Relaxed point defects in NbO2 (I41/a)

Each is one defect in a periodic cell, named by the atoms that it adds and removes. Nearby atoms may have rearranged, and its site needn't be the most stable one. Unless it was free, the lattice is the bulk crystal's, which may come from another functional.

One interstitial Ga atom (GaNb32O64, charge +3), loosely relaxed in r2SCAN:
97
Lattice="-6.8641 -6.8641 -2.9949 -6.8641 6.8641 -2.9949 0 0 -11.9797" pbc="T T T"
O -12.038 0.093 -16.399
O -10.601 -1.731 -15.195
O -10.107 1.615 -14.937
Nb -8.644 -1.68 -14.791
O -7.057 1.784 -14.823
Nb -5.206 5.018 -13.706
Nb -4.864 -1.676 -13.599
Nb -8.625 1.957 -13.603
Nb -8.148 -5.282 -13.475
O -8.508 -3.321 -13.531
Nb -11.668 -1.574 -13.53
O -8.615 3.85 -13.453
O -5.004 -3.579 -13.428
O -11.974 0.315 -13.423
O -5.088 3.078 -13.397
O -8.323 -0.138 -13.335
O -5.25 0.345 -13.317
Nb -5.258 -5.186 -12.173
Nb -8.829 -1.812 -12.186
Nb -1.89 -1.7 -12.194
O -6.548 -1.773 -12.03
Ga -6.833 0.038 -12.005
O -9.944 1.703 -12.008
O -2.925 1.711 -11.941
O -7.167 1.835 -11.895
O -6.442 5.124 -11.922
O -7.203 -5.193 -11.755
O -10.733 -1.716 -11.752
O -3.836 -1.601 -11.833
Nb -11.881 1.72 -11.818
Nb -4.784 1.845 -11.817
Nb -8.385 5.199 -11.846
O -8.665 -3.108 -10.564
O -8.466 -0.292 -10.619
O -5.358 0.249 -10.597
O -5.127 -3.815 -10.523
O -1.599 -0.335 -10.524
O -12.085 0.168 -10.509
O -8.632 3.652 -10.546
O -5.066 3.272 -10.384
Nb -8.619 -5.016 -10.265
Nb -5.168 -1.934 -10.303
Nb -8.651 1.692 -10.262
Nb -11.996 1.701 -9.177
O -10.707 -1.696 -9.096
O -3.598 -1.64 -9.055
Nb -4.959 1.67 -9.09
O -7.076 -5.073 -9.001
O -6.739 -1.731 -9.035
O -7.083 1.738 -8.971
O -3.024 1.654 -9.042
O -6.56 5.148 -9.05
Nb -8.75 -1.742 -8.869
O -10.099 1.762 -8.765
Nb -5.144 -1.59 -7.715
O -8.606 -0.178 -7.553
O -1.717 -0.171 -7.534
O -12.018 0.329 -7.541
O -5.156 0.34 -7.451
Nb -8.552 1.895 -7.523
O -5.17 3.054 -7.509
O -8.508 3.832 -7.493
O -5.13 -3.585 -7.424
O -8.619 -3.248 -7.431
Nb -12.008 -1.575 -7.361
Nb -5.453 4.982 -7.449
Nb -8.558 -1.667 -6.186
O -6.561 -1.719 -6.069
Nb -1.807 -1.676 -6.126
O -7.134 -5.09 -6.027
O -3.76 -1.702 -6.02
O -7.226 1.659 -5.998
O -3.283 1.665 -6
O -10.497 -1.767 -5.931
O -9.965 1.66 -5.938
O -6.626 5.15 -5.914
Nb -11.977 1.661 -5.812
Nb -5.291 1.682 -5.802
Nb -8.516 -4.975 -4.675
Nb -5.3 -1.888 -4.562
Nb -1.736 1.594 -4.616
O -5.124 3.25 -4.56
O -8.596 3.563 -4.571
O -8.5 -0.353 -4.503
O -1.65 -0.333 -4.459
O -5.163 -3.79 -4.43
O -8.527 -3.06 -4.423
O -5.184 0.177 -4.443
Nb -8.566 1.596 -4.307
O -3.74 -1.689 -3.31
O -7.12 -5.192 -3.213
Nb -5.144 1.742 -3.147
O -6.724 5.07 -3.059
O -6.51 -1.712 -2.975
O -3.162 1.699 -2.96
Nb -1.844 -1.691 -2.791
O -1.746 -0.116 -1.465

One interstitial Ga atom (GaNb32O64, charge +1), loosely relaxed in r2SCAN:
97
Lattice="-6.8641 -6.8641 -2.9949 -6.8641 6.8641 -2.9949 0 0 -11.9797" pbc="T T T"
Nb -10.764 -1.749 -16.633
O -12.011 0.385 -16.442
O -7.088 -5.092 -15.031
O -10.163 1.659 -14.974
Nb -8.627 -1.688 -14.709
O -10.626 -1.488 -14.668
Nb -5.267 -1.88 -13.661
Nb -8.557 1.818 -13.691
Ga -6.382 5.788 -13.568
O -5.254 0.162 -13.517
O -4.92 3.31 -13.496
O -8.544 -3.276 -13.442
O -12.087 0.221 -13.353
O -8.6 3.759 -13.435
O -8.469 -0.141 -13.336
O -5.198 -3.829 -13.218
Nb -5.266 1.729 -12.235
Nb -1.994 -1.89 -12.145
Nb -8.526 -1.719 -12.067
O -9.937 1.696 -12.073
O -7.228 -5.216 -12.013
O -3.917 -1.715 -11.995
O -7.218 1.795 -11.966
O -6.543 -1.766 -11.939
O -10.465 -1.739 -11.906
O -3.272 1.543 -11.896
Nb -11.879 1.713 -11.836
O -6.693 5.157 -11.823
Nb -5.302 -5.199 -11.672
O -5.121 3.088 -10.694
O -1.41 -0.428 -10.558
Nb -1.746 1.596 -10.622
O -8.538 -3.085 -10.455
O -12.053 0.139 -10.518
O -5.256 0.417 -10.47
O -5.176 -3.693 -10.437
Nb -5.3 -1.497 -10.395
O -8.53 -0.394 -10.373
Nb -8.609 1.556 -10.428
O -8.766 3.553 -10.38
Nb -8.61 -5.039 -10.331
Nb -5.232 5.014 -10.243
O -3.711 -1.595 -9.239
O -7.036 -5.144 -9.079
O -10.663 -1.764 -9.042
O -3.132 1.736 -9.044
O -7.06 1.786 -9.048
Nb -5.075 2.064 -8.98
O -6.599 -1.729 -8.901
O -10.137 1.555 -8.929
O -6.808 5.097 -8.896
Nb -8.713 -1.775 -8.787
Nb -1.818 -1.778 -8.735
Nb -8.604 1.793 -7.673
Nb -5.199 4.96 -7.668
O -5.087 -3.595 -7.468
Nb -12.074 -1.524 -7.455
Nb -4.995 -1.524 -7.547
O -8.396 -0.195 -7.496
O -1.798 -0.149 -7.547
O -5.109 0.416 -7.492
O -8.655 3.749 -7.452
O -8.422 -3.315 -7.403
O -12.111 0.377 -7.419
O -5.219 3.009 -7.248
O -10.339 -1.627 -6.592
Nb -5.275 -5.188 -6.223
Nb -8.349 -1.751 -6.139
Nb -1.889 -1.685 -6.143
O -10.035 1.688 -6.072
O -6.406 -1.658 -5.993
O -7.239 1.636 -6.002
O -3.278 1.728 -5.998
O -6.556 5.127 -5.978
O -7.227 -5.214 -5.941
Nb -8.524 5.142 -5.901
O -3.823 -1.653 -5.843
Nb -5.314 1.653 -5.699
O -5.155 -3.826 -4.687
Nb -1.701 1.587 -4.687
O -8.733 3.549 -4.673
O -8.922 -0.393 -4.539
O -5.17 3.156 -4.479
O -8.927 -3.12 -4.385
O -1.741 -0.345 -4.441
O -5.13 0.212 -4.413
Nb -8.651 1.594 -4.362
Nb -5.144 -1.891 -4.28
O -6.861 5.04 -3.284
O -6.769 -1.658 -3.186
O -7.046 1.713 -3.142
O -3.075 1.725 -3.08
Nb -5.07 -4.834 -2.957
O -3.639 -1.693 -2.914
Nb -5.031 1.724 -2.864
O -1.862 -0.254 -1.414
Nb -1.772 1.739 -1.416

One interstitial Ga atom (GaNb32O64, charge +2, atomic moments summing to 0.9 μB), loosely relaxed in r2SCAN:
97
Lattice="-6.8641 -6.8641 -2.9949 -6.8641 6.8641 -2.9949 0 0 -11.9797" pbc="T T T"
Nb -10.756 -1.753 -16.615
O -12.006 0.356 -16.459
O -7.093 -5.114 -15.047
O -10.162 1.658 -14.989
Nb -8.643 -1.688 -14.734
O -10.629 -1.472 -14.647
Nb -8.557 1.81 -13.694
Nb -5.242 -1.862 -13.63
O -8.512 -3.266 -13.452
O -5.226 0.163 -13.487
O -4.917 3.312 -13.5
Ga -6.4 5.781 -13.548
O -12.096 0.24 -13.359
O -8.599 3.754 -13.442
O -5.201 -3.833 -13.266
O -8.45 -0.154 -13.34
Nb -5.265 1.741 -12.225
Nb -1.986 -1.89 -12.15
Nb -8.545 -1.72 -12.067
O -9.941 1.691 -12.082
O -7.217 -5.22 -12.018
O -6.545 -1.761 -11.961
O -3.908 -1.724 -11.982
O -7.219 1.797 -11.968
O -10.477 -1.734 -11.918
O -3.268 1.56 -11.888
Nb -11.882 1.72 -11.82
O -6.706 5.15 -11.817
Nb -5.294 -5.18 -11.668
O -5.122 3.101 -10.689
O -1.415 -0.429 -10.559
Nb -1.743 1.6 -10.618
O -8.54 -3.083 -10.459
O -12.054 0.149 -10.506
O -5.256 0.423 -10.47
O -5.178 -3.685 -10.441
Nb -5.313 -1.486 -10.397
O -8.535 -0.396 -10.379
Nb -8.612 1.559 -10.438
O -8.774 3.553 -10.377
Nb -8.603 -5.043 -10.334
Nb -5.247 5.027 -10.244
O -3.727 -1.594 -9.242
O -7.033 -5.138 -9.078
O -7.06 1.787 -9.058
O -10.667 -1.766 -9.046
O -3.13 1.747 -9.048
Nb -5.074 2.068 -8.98
O -6.6 -1.727 -8.904
O -10.135 1.56 -8.918
O -6.818 5.108 -8.888
Nb -8.718 -1.774 -8.793
Nb -1.835 -1.783 -8.738
Nb -8.591 1.79 -7.68
Nb -5.206 4.968 -7.67
O -1.805 -0.151 -7.555
O -5.09 -3.59 -7.453
Nb -12.069 -1.561 -7.46
Nb -4.997 -1.526 -7.549
O -8.391 -0.199 -7.498
O -5.109 0.417 -7.494
O -8.419 -3.312 -7.41
O -12.111 0.351 -7.41
O -8.662 3.748 -7.448
O -5.223 3.018 -7.249
O -10.345 -1.627 -6.586
Nb -5.269 -5.185 -6.203
Nb -8.354 -1.753 -6.144
Nb -1.894 -1.683 -6.145
O -10.026 1.664 -6.084
O -6.409 -1.655 -5.986
O -7.233 1.641 -6.004
O -3.273 1.733 -6.005
O -6.562 5.13 -5.98
O -7.225 -5.215 -5.938
Nb -8.514 5.135 -5.907
O -3.83 -1.658 -5.84
Nb -5.305 1.655 -5.711
Nb -1.698 1.585 -4.687
O -8.753 3.549 -4.675
O -5.166 -3.815 -4.64
O -8.919 -0.397 -4.547
O -5.166 3.153 -4.478
O -8.902 -3.119 -4.39
O -1.762 -0.347 -4.434
O -5.132 0.21 -4.424
Nb -8.64 1.591 -4.367
Nb -5.154 -1.874 -4.299
O -6.84 5.037 -3.266
O -6.731 -1.611 -3.114
O -7.039 1.715 -3.141
O -3.074 1.731 -3.086
Nb -5.06 -4.934 -2.954
O -3.665 -1.685 -2.93
Nb -5.028 1.719 -2.861
O -1.875 -0.263 -1.423
Nb -1.776 1.733 -1.42
